Relaxed structures from a DFT study of a free-standing 0.94 nm diameter [111] nanowire of Mo (Im-3m); 12 atoms per repeat

They can include metastable forms, forms that only their symmetry keeps from distorting, and reference structures, such as a clean host or a free molecule. Many lattices were held, and may come from another functional.

A wire (12 Mo atoms), relaxed in PBEsol:
12
Lattice="2.7315 0 0 0 18.9 0 0 -9.45 16.3679" pbc="T F F"
Mo 0.969 3.534 4.669
Mo 1.763 5.916 4.669
Mo 0 4.725 6.689
Mo 1.821 2.259 6.76
Mo 0.911 7.191 6.76
Mo 2.673 1.086 8.91
Mo 0.911 3.43 8.932
Mo 1.821 6.02 8.932
Mo 0.059 8.364 8.91
Mo 1.88 2.277 10.972
Mo 0 4.725 11.032
Mo 0.851 7.173 10.972

A wire (12 Mo atoms, spin-polarized), relaxed in r2SCAN:
12
Lattice="2.7315 0 0 0 18.9 0 0 -9.45 16.3679" pbc="T F F"
Mo 0.97 3.527 4.624
Mo 1.761 5.923 4.624
Mo 1.821 2.24 6.749
Mo 0 4.725 6.67
Mo 0.911 7.21 6.749
Mo 2.672 1.043 8.927
Mo 0.911 3.414 8.941
Mo 1.821 6.036 8.941
Mo 0.059 8.407 8.927
Mo 1.882 2.241 11.001
Mo 0.85 7.209 11.001
Mo 0 4.725 11.053
